Relaxed structures from a DFT study of Al on Ga's site at the threading edge (a-type) dislocation in GaN (P63mc)

They can include metastable forms and reference structures, such as a clean host or a free molecule. Learned potentials proposed many of the starting structures, and made any amorphous part.

The defect in the dipole's cell (AlGa339N340), relaxed in r2SCAN:
680
Lattice="27.1075 0 -0.0001 1.6682 27.6389 -0.0003 0 0 10.3674" pbc="T T T"
Ga 19.481 0.194 0
Ga 22.839 0.232 0
Ga 16.12 0.285 0
Ga 26.236 0.379 0
Ga 12.718 0.481 0
Ga 2.538 0.553 0
Ga 5.941 0.693 0
Ga 9.314 0.667 0
Ga 13.754 17.235 -0.001
Ga 10.705 17.378 -0.001
Ga 18.454 19.748 0.001
Ga 23.861 19.725 0
Ga 26.871 19.939 0
Ga 15.441 19.963 0.001
Ga 2.873 20.086 -0.001
Ga 12.342 20.103 0
Ga 6.029 20.168 -0.001
Ga 9.195 20.174 -0.001
Ga 21.129 22.326 0.042
Ga 24.716 22.528 0.003
Ga 17.569 22.563 0.004
Ga 14.194 22.764 -0.001
Ga 19.437 25.133 0.006
Ga 22.845 25.108 0.005
Ga 16.012 25.343 0.002
Ga 26.276 25.28 0.002
Ga 2.574 25.457 0
Ga 12.624 25.532 0
Ga 5.944 25.588 -0.001
Ga 9.281 25.618 -0.001
Ga 21.164 19.18 0.126
N 18.026 8.428 1.946
N 21.158 8.382 1.946
N 24.296 8.432 1.946
N 14.93 8.564 1.946
N 27.403 8.574 1.944
N 3.317 8.799 1.935
N 11.913 8.779 1.938
N 6.134 9.197 1.886
N 9.096 9.177 1.889
N 19.626 11.177 1.938
N 22.693 11.176 1.938
N 16.586 11.307 1.939
N 25.739 11.305 1.938
N 1.625 11.537 1.937
N 13.597 11.531 1.938
N 4.56 11.831 1.921
N 10.667 11.819 1.923
N 7.618 11.944 1.917
N 21.158 13.922 1.917
N 18.144 14.032 1.932
N 24.177 14.02 1.931
N 15.176 14.288 1.938
N 27.149 14.281 1.937
N 3.02 14.525 1.934
N 12.202 14.524 1.935
N 6.071 14.661 1.932
N 9.158 14.66 1.932
N 19.677 16.71 1.905
N 22.642 16.693 1.902
N 16.754 17.038 1.938
N 25.566 17.019 1.936
N 1.455 17.244 1.939
N 13.761 17.255 1.94
N 4.513 17.385 1.94
N 7.613 17.434 1.94
N 10.71 17.39 1.94
N 21.166 19.475 1.919
N 18.421 19.775 1.932
N 23.897 19.752 1.929
N 26.891 19.949 1.939
N 15.423 19.975 1.941
N 2.881 20.087 1.944
N 12.335 20.107 1.946
N 6.031 20.166 1.946
N 9.193 20.174 1.947
N 19.481 0.171 1.967
N 22.836 0.203 1.966
N 16.124 0.257 1.968
N 26.234 0.344 1.963
N 12.723 0.45 1.967
N 2.536 0.519 1.964
N 9.316 0.644 1.971
N 5.941 0.67 1.97
N 17.84 2.918 1.962
N 21.153 2.89 1.961
N 24.483 2.948 1.96
N 14.499 3.034 1.964
N 0.749 3.084 1.962
N 11.096 3.234 1.968
N 4.168 3.272 1.967
N 7.635 3.446 1.981
N 19.528 5.626 1.956
N 22.787 5.633 1.955
N 16.265 5.698 1.958
N 26.068 5.717 1.957
N 12.962 5.849 1.962
N 2.286 5.877 1.961
N 9.559 6.122 1.974
N 5.703 6.15 1.972
N 21.132 22.314 2.001
N 17.565 22.538 1.968
N 24.721 22.502 1.967
N 14.189 22.746 1.959
N 28.116 22.697 1.957
N 4.328 22.832 1.956
N 7.613 22.892 1.956
N 10.89 22.864 1.957
N 19.44 25.109 1.976
N 22.844 25.084 1.976
N 26.275 25.247 1.966
N 16.014 25.313 1.968
N 2.573 25.425 1.961
N 12.625 25.507 1.965
N 5.943 25.563 1.962
N 9.281 25.596 1.964
Ga 19.49 2.022 2.591
Ga 16.148 2.108 2.592
Ga 22.827 2.051 2.591
Ga 26.197 2.182 2.592
Ga 12.761 2.296 2.594
Ga 2.494 2.358 2.594
Ga 5.926 2.53 2.597
Ga 9.335 2.506 2.598
Ga 21.158 4.732 2.59
Ga 17.879 4.761 2.59
Ga 24.445 4.788 2.59
Ga 0.661 4.919 2.59
Ga 14.579 4.876 2.591
Ga 4.055 5.11 2.594
Ga 11.204 5.076 2.595
Ga 7.643 5.312 2.634
Ga 16.431 7.537 2.592
Ga 19.577 7.466 2.591
Ga 22.742 7.472 2.591
Ga 25.898 7.554 2.591
Ga 1.901 7.7 2.592
Ga 13.332 7.677 2.593
Ga 4.911 7.912 2.591
Ga 10.319 7.89 2.593
Ga 21.159 10.214 2.591
Ga 18.069 10.263 2.592
Ga 24.253 10.266 2.591
Ga 15.021 10.405 2.591
Ga 27.309 10.412 2.59
Ga 3.196 10.639 2.586
Ga 12.03 10.623 2.587
Ga 6.113 10.985 2.585
Ga 9.114 10.972 2.586
Ga 19.626 12.999 2.588
Ga 22.691 12.997 2.587
Ga 16.589 13.139 2.588
Ga 25.735 13.135 2.588
Ga 1.607 13.38 2.586
Ga 13.614 13.376 2.587
Ga 4.579 13.642 2.588
Ga 10.645 13.633 2.589
Ga 7.614 13.743 2.588
Ga 21.156 15.721 2.581
Ga 24.189 15.837 2.582
Ga 18.13 15.851 2.583
Ga 15.188 16.133 2.587
Ga 27.135 16.124 2.586
Ga 3.022 16.352 2.589
Ga 12.198 16.353 2.59
Ga 6.074 16.48 2.589
Ga 9.152 16.48 2.59
Ga 19.71 18.516 2.567
Ga 22.609 18.494 2.565
Ga 16.852 18.884 2.589
Ga 25.463 18.861 2.587
Ga 1.373 19.078 2.589
Ga 13.839 19.092 2.59
Ga 4.475 19.214 2.588
Ga 10.746 19.22 2.59
Ga 7.613 19.262 2.589
Ga 19.216 21.492 2.578
Ga 23.066 21.457 2.577
Ga 26.492 21.749 2.58
Ga 15.804 21.781 2.581
Ga 2.708 21.91 2.585
Ga 12.503 21.934 2.586
Ga 5.985 21.996 2.587
Ga 9.242 22.005 2.587
Ga 21.138 24.182 2.591
Ga 24.603 24.332 2.589
Ga 17.678 24.373 2.589
Ga 28.022 24.524 2.588
Ga 14.274 24.58 2.589
Ga 4.287 24.666 2.589
Ga 7.617 24.729 2.589
Ga 10.932 24.701 2.59
Ga 22.83 26.945 2.591
Ga 19.457 26.972 2.591
Ga 26.233 27.086 2.591
Ga 16.054 27.158 2.592
Ga 2.535 27.26 2.591
Ga 5.933 27.407 2.591
Ga 9.291 27.445 2.592
Ga 12.652 27.354 2.592
Ga 7.609 8.459 2.716
N 21.158 4.748 4.548
N 17.882 4.776 4.549
N 24.443 4.807 4.547
N 0.655 4.942 4.549
N 16.439 7.533 4.537
N 19.579 7.467 4.539
N 22.741 7.474 4.538
N 25.89 7.553 4.536
N 1.881 7.689 4.53
N 13.35 7.664 4.533
N 4.874 7.885 4.52
N 10.353 7.863 4.523
N 7.607 8.162 4.508
N 21.159 10.206 4.532
N 18.064 10.251 4.533
N 24.257 10.256 4.532
N 15.013 10.385 4.532
N 27.316 10.395 4.53
N 3.205 10.62 4.526
N 12.021 10.602 4.528
N 6.128 10.943 4.503
N 9.098 10.927 4.505
N 19.619 12.983 4.526
N 22.697 12.982 4.526
N 16.572 13.117 4.527
N 25.752 13.114 4.525
N 1.623 13.358 4.529
N 13.598 13.353 4.53
N 4.595 13.619 4.521
N 10.63 13.609 4.522
N 7.614 13.722 4.517
N 21.154 15.697 4.506
N 18.11 15.822 4.517
N 24.207 15.809 4.515
N 15.178 16.109 4.531
N 27.145 16.102 4.529
N 3.032 16.334 4.53
N 12.188 16.333 4.531
N 6.079 16.467 4.529
N 9.147 16.465 4.529
N 22.639 18.437 4.479
N 19.676 18.458 4.483
N 25.455 18.84 4.527
N 16.86 18.861 4.53
N 1.369 19.065 4.536
N 13.843 19.076 4.538
N 4.475 19.208 4.537
N 10.747 19.213 4.538
N 7.614 19.258 4.538
N 2.704 21.922 4.549
N 12.508 21.942 4.55
N 5.985 22.007 4.547
N 9.244 22.014 4.547
N 19.49 2.043 4.556
N 16.147 2.132 4.556
N 22.829 2.076 4.554
N 26.198 2.214 4.553
N 12.758 2.326 4.559
N 2.495 2.392 4.558
N 9.332 2.529 4.568
N 5.928 2.555 4.567
N 14.584 4.894 4.551
N 4.05 5.136 4.558
N 11.207 5.1 4.56
N 7.639 5.324 4.593
N 19.213 21.515 4.566
N 23.068 21.486 4.564
N 15.81 21.79 4.554
N 26.485 21.761 4.552
N 21.137 24.192 4.573
N 17.676 24.404 4.561
N 24.603 24.366 4.559
N 14.273 24.605 4.556
N 28.021 24.554 4.553
N 4.288 24.691 4.552
N 7.618 24.749 4.552
N 10.932 24.721 4.554
N 19.456 26.994 4.562
N 22.83 26.968 4.562
N 26.235 27.12 4.556
N 16.049 27.189 4.559
N 2.537 27.294 4.555
N 5.935 27.435 4.558
N 12.648 27.382 4.56
N 9.29 27.469 4.559
Ga 19.481 0.194 5.184
Ga 22.839 0.232 5.184
Ga 16.12 0.285 5.184
Ga 26.236 0.379 5.184
Ga 12.719 0.481 5.184
Ga 2.538 0.553 5.183
Ga 5.941 0.693 5.183
Ga 9.314 0.667 5.184
Ga 17.84 2.938 5.182
Ga 21.155 2.91 5.181
Ga 24.484 2.973 5.181
Ga 0.749 3.115 5.181
Ga 14.498 3.059 5.181
Ga 4.168 3.306 5.18
Ga 11.095 3.266 5.181
Ga 7.634 3.457 5.183
Ga 19.53 5.635 5.179
Ga 22.786 5.644 5.179
Ga 16.269 5.706 5.178
Ga 26.063 5.729 5.176
Ga 2.279 5.89 5.172
Ga 12.969 5.858 5.173
Ga 9.556 6.146 5.17
Ga 5.704 6.179 5.169
Ga 18.027 8.421 5.182
Ga 21.159 8.378 5.181
Ga 24.296 8.427 5.181
Ga 14.934 8.548 5.182
Ga 27.399 8.56 5.18
Ga 3.309 8.778 5.178
Ga 11.921 8.755 5.18
Ga 6.164 9.14 5.157
Ga 9.063 9.119 5.159
Ga 19.622 11.163 5.182
Ga 22.696 11.163 5.181
Ga 16.575 11.288 5.182
Ga 25.75 11.287 5.181
Ga 1.636 11.515 5.178
Ga 13.586 11.507 5.179
Ga 4.58 11.803 5.174
Ga 10.646 11.79 5.175
Ga 7.617 11.919 5.172
Ga 21.158 13.903 5.191
Ga 18.128 14.007 5.18
Ga 24.193 13.997 5.18
Ga 15.16 14.264 5.179
Ga 27.165 14.259 5.178
Ga 3.037 14.504 5.179
Ga 12.184 14.501 5.18
Ga 6.078 14.646 5.179
Ga 9.15 14.644 5.179
Ga 19.662 16.666 5.189
Ga 22.655 16.651 5.188
Ga 16.745 17.016 5.179
Ga 25.574 16.999 5.178
Ga 1.462 17.227 5.182
Ga 13.754 17.235 5.183
Ga 4.518 17.375 5.182
Ga 7.613 17.426 5.182
Ga 10.705 17.378 5.183
Ga 18.454 19.748 5.185
Ga 23.86 19.725 5.183
Ga 26.871 19.939 5.184
Ga 15.441 19.963 5.185
Ga 2.873 20.086 5.183
Ga 12.342 20.103 5.184
Ga 6.029 20.168 5.183
Ga 9.195 20.174 5.183
Ga 21.128 22.326 5.226
Ga 24.716 22.527 5.186
Ga 17.569 22.562 5.188
Ga 28.11 22.72 5.182
Ga 14.194 22.764 5.183
Ga 4.326 22.851 5.182
Ga 7.614 22.907 5.182
Ga 10.893 22.878 5.182
Ga 19.437 25.133 5.189
Ga 22.845 25.108 5.189
Ga 16.012 25.343 5.186
Ga 26.276 25.28 5.186
Ga 2.574 25.457 5.184
Ga 12.624 25.532 5.184
Ga 5.944 25.588 5.183
Ga 9.281 25.618 5.183
Ga 21.164 19.18 5.305
N 22.836 0.203 7.15
N 26.233 0.344 7.147
N 2.536 0.519 7.148
N 17.84 2.919 7.146
N 21.153 2.89 7.144
N 24.483 2.948 7.144
N 14.499 3.034 7.148
N 0.749 3.085 7.145
N 19.528 5.627 7.139
N 22.787 5.633 7.139
N 16.265 5.699 7.142
N 26.067 5.718 7.14
N 12.963 5.849 7.146
N 2.286 5.877 7.144
N 18.027 8.431 7.13
N 21.158 8.385 7.13
N 24.295 8.435 7.13
N 14.93 8.564 7.129
N 27.403 8.574 7.128
N 3.317 8.799 7.118
N 11.913 8.779 7.121
N 6.134 9.197 7.069
N 9.096 9.177 7.072
N 19.629 11.184 7.122
N 22.69 11.183 7.121
N 16.586 11.308 7.123
N 25.739 11.305 7.122
N 1.625 11.537 7.12
N 13.598 11.531 7.122
N 4.56 11.832 7.105
N 10.667 11.82 7.106
N 7.618 11.944 7.101
N 18.143 14.031 7.113
N 21.158 13.968 7.126
N 24.179 14.019 7.112
N 15.177 14.288 7.122
N 27.148 14.281 7.121
N 3.02 14.525 7.117
N 12.202 14.524 7.119
N 6.071 14.661 7.115
N 9.158 14.66 7.116
N 19.71 16.688 7.113
N 22.608 16.672 7.111
N 16.762 17.036 7.121
N 25.558 17.017 7.119
N 1.452 17.244 7.123
N 13.765 17.254 7.124
N 4.512 17.385 7.123
N 7.614 17.434 7.124
N 10.712 17.39 7.124
N 21.166 19.473 7.098
N 23.894 19.747 7.112
N 18.423 19.77 7.115
N 26.89 19.948 7.123
N 15.425 19.974 7.125
N 2.88 20.087 7.128
N 12.335 20.107 7.129
N 6.031 20.166 7.13
N 9.193 20.173 7.13
N 14.189 22.745 7.143
N 28.116 22.697 7.141
N 4.328 22.832 7.139
N 7.613 22.892 7.14
N 10.89 22.863 7.141
N 26.275 25.246 7.149
N 2.572 25.425 7.145
N 12.625 25.507 7.148
N 5.943 25.563 7.146
N 9.281 25.596 7.147
N 19.481 0.17 7.151
N 16.124 0.257 7.152
N 12.723 0.449 7.151
N 9.316 0.644 7.155
N 5.941 0.67 7.154
N 11.096 3.234 7.152
N 4.168 3.272 7.151
N 7.635 3.445 7.165
N 9.559 6.122 7.157
N 5.703 6.15 7.156
N 21.132 22.312 7.185
N 17.566 22.536 7.152
N 24.72 22.5 7.15
N 19.44 25.109 7.16
N 22.843 25.083 7.159
N 16.015 25.312 7.151
Ga 19.714 18.511 7.749
Ga 22.605 18.489 7.747
Ga 19.49 2.022 7.775
Ga 16.148 2.108 7.776
Ga 22.827 2.051 7.775
Ga 26.197 2.182 7.776
Ga 12.761 2.296 7.778
Ga 2.494 2.358 7.778
Ga 5.926 2.53 7.781
Ga 9.335 2.506 7.781
Ga 21.158 4.733 7.774
Ga 17.879 4.762 7.774
Ga 24.445 4.789 7.774
Ga 0.661 4.92 7.774
Ga 14.579 4.877 7.774
Ga 4.055 5.11 7.778
Ga 11.204 5.076 7.779
Ga 7.643 5.312 7.818
Ga 16.432 7.539 7.776
Ga 19.578 7.467 7.775
Ga 22.742 7.473 7.775
Ga 25.897 7.555 7.775
Ga 1.901 7.7 7.775
Ga 13.332 7.677 7.777
Ga 4.911 7.912 7.774
Ga 10.319 7.89 7.776
Ga 21.159 10.217 7.775
Ga 18.071 10.266 7.775
Ga 24.251 10.27 7.774
Ga 15.021 10.405 7.775
Ga 27.309 10.412 7.774
Ga 3.196 10.639 7.769
Ga 12.031 10.623 7.771
Ga 6.113 10.986 7.768
Ga 9.114 10.972 7.769
Ga 19.629 13.007 7.77
Ga 22.687 13.006 7.77
Ga 16.59 13.139 7.773
Ga 25.735 13.135 7.772
Ga 1.607 13.38 7.77
Ga 13.615 13.377 7.771
Ga 4.579 13.642 7.772
Ga 10.646 13.634 7.772
Ga 7.615 13.744 7.771
Al 21.155 15.728 7.756
Ga 18.137 15.849 7.767
Ga 24.182 15.835 7.766
Ga 15.193 16.133 7.771
Ga 27.131 16.124 7.769
Ga 3.02 16.352 7.772
Ga 12.2 16.353 7.773
Ga 6.074 16.48 7.773
Ga 9.152 16.48 7.773
Ga 16.854 18.883 7.773
Ga 25.462 18.86 7.771
Ga 1.372 19.078 7.772
Ga 13.84 19.091 7.774
Ga 4.475 19.214 7.772
Ga 10.747 19.22 7.773
Ga 7.613 19.262 7.772
Ga 19.217 21.489 7.762
Ga 23.066 21.455 7.761
Ga 26.492 21.748 7.764
Ga 15.804 21.781 7.765
Ga 2.708 21.91 7.768
Ga 12.503 21.934 7.77
Ga 5.985 21.996 7.771
Ga 9.242 22.005 7.771
Ga 21.138 24.181 7.774
Ga 24.602 24.33 7.772
Ga 17.678 24.372 7.773
Ga 28.022 24.523 7.772
Ga 14.275 24.58 7.773
Ga 4.287 24.666 7.772
Ga 7.617 24.729 7.773
Ga 10.932 24.701 7.773
Ga 22.83 26.945 7.775
Ga 19.457 26.972 7.775
Ga 26.232 27.085 7.775
Ga 16.054 27.158 7.775
Ga 2.535 27.259 7.775
Ga 5.932 27.407 7.775
Ga 9.291 27.445 7.776
Ga 12.652 27.354 7.776
Ga 7.609 8.459 7.899
N 21.154 15.698 9.637
N 19.49 2.043 9.739
N 16.147 2.132 9.74
N 22.829 2.076 9.738
N 26.198 2.214 9.737
N 12.758 2.326 9.743
N 2.495 2.392 9.741
N 21.158 4.748 9.732
N 17.882 4.776 9.733
N 24.443 4.807 9.731
N 0.655 4.942 9.733
N 14.584 4.894 9.735
N 4.05 5.136 9.742
N 11.207 5.1 9.744
N 16.439 7.533 9.721
N 19.579 7.467 9.722
N 22.741 7.474 9.722
N 25.89 7.553 9.719
N 1.881 7.689 9.714
N 13.35 7.664 9.717
N 4.874 7.885 9.704
N 10.353 7.863 9.707
N 7.607 8.162 9.692
N 21.159 10.207 9.716
N 18.064 10.251 9.716
N 24.257 10.256 9.715
N 15.013 10.385 9.716
N 27.316 10.395 9.714
N 3.205 10.62 9.71
N 12.021 10.602 9.712
N 6.128 10.943 9.686
N 9.098 10.927 9.689
N 19.615 12.982 9.707
N 22.701 12.98 9.707
N 16.571 13.116 9.711
N 25.752 13.114 9.71
N 1.623 13.358 9.712
N 13.598 13.353 9.714
N 4.595 13.619 9.704
N 10.63 13.609 9.706
N 7.614 13.722 9.701
N 18.107 15.82 9.699
N 24.212 15.807 9.698
N 15.178 16.11 9.714
N 27.145 16.102 9.713
N 3.032 16.334 9.713
N 12.188 16.333 9.715
N 6.079 16.466 9.712
N 9.147 16.465 9.713
N 22.638 18.442 9.661
N 19.677 18.463 9.664
N 25.455 18.839 9.711
N 16.86 18.86 9.714
N 1.369 19.065 9.72
N 13.843 19.076 9.721
N 4.475 19.208 9.721
N 10.747 19.213 9.722
N 7.614 19.258 9.721
N 19.213 21.516 9.75
N 23.068 21.487 9.748
N 15.81 21.79 9.738
N 26.485 21.761 9.736
N 2.704 21.922 9.732
N 12.508 21.942 9.734
N 5.985 22.007 9.731
N 9.244 22.014 9.731
N 17.676 24.404 9.744
N 24.603 24.366 9.743
N 14.273 24.605 9.739
N 28.021 24.555 9.737
N 4.288 24.691 9.736
N 7.618 24.749 9.736
N 10.932 24.721 9.737
N 19.456 26.995 9.746
N 22.83 26.968 9.745
N 26.235 27.12 9.74
N 16.049 27.19 9.743
N 2.537 27.294 9.739
N 5.935 27.435 9.741
N 12.648 27.382 9.743
N 9.29 27.469 9.743
N 9.332 2.529 9.752
N 5.928 2.555 9.751
N 7.639 5.324 9.776
N 21.137 24.193 9.757
Ga 6.164 9.14 10.34
Ga 9.063 9.119 10.342
Ga 22.651 16.649 10.35
Ga 17.84 2.938 10.365
Ga 21.155 2.91 10.365
Ga 24.484 2.973 10.364
Ga 0.749 3.115 10.364
Ga 14.498 3.059 10.365
Ga 4.168 3.306 10.364
Ga 11.094 3.266 10.364
Ga 7.634 3.457 10.366
Ga 19.53 5.635 10.363
Ga 22.786 5.644 10.362
Ga 16.269 5.706 10.361
Ga 26.063 5.729 10.36
Ga 2.279 5.89 10.355
Ga 12.969 5.858 10.357
Ga 9.556 6.146 10.353
Ga 5.704 6.179 10.352
Ga 18.027 8.421 10.365
Ga 21.159 8.378 10.365
Ga 24.296 8.426 10.364
Ga 14.934 8.548 10.365
Ga 27.399 8.56 10.364
Ga 3.309 8.778 10.362
Ga 11.921 8.755 10.364
Ga 19.622 11.164 10.366
Ga 22.697 11.163 10.366
Ga 16.575 11.287 10.365
Ga 25.75 11.287 10.365
Ga 1.635 11.515 10.361
Ga 13.586 11.507 10.362
Ga 4.58 11.803 10.357
Ga 10.646 11.79 10.358
Ga 7.617 11.919 10.356
Ga 21.158 13.908 10.352
Ga 18.127 14.006 10.366
Ga 24.193 13.997 10.365
Ga 15.159 14.264 10.362
Ga 27.165 14.259 10.361
Ga 3.037 14.504 10.363
Ga 12.184 14.501 10.364
Ga 6.078 14.646 10.362
Ga 9.15 14.644 10.363
Ga 19.667 16.664 10.351
Ga 16.745 17.016 10.364
Ga 25.574 16.999 10.363
Ga 1.462 17.227 10.366
Ga 4.518 17.375 10.366
Ga 7.613 17.426 10.366
Ga 28.11 22.72 10.365
Ga 4.326 22.851 10.365
Ga 7.614 22.907 10.366
Ga 10.893 22.878 10.366
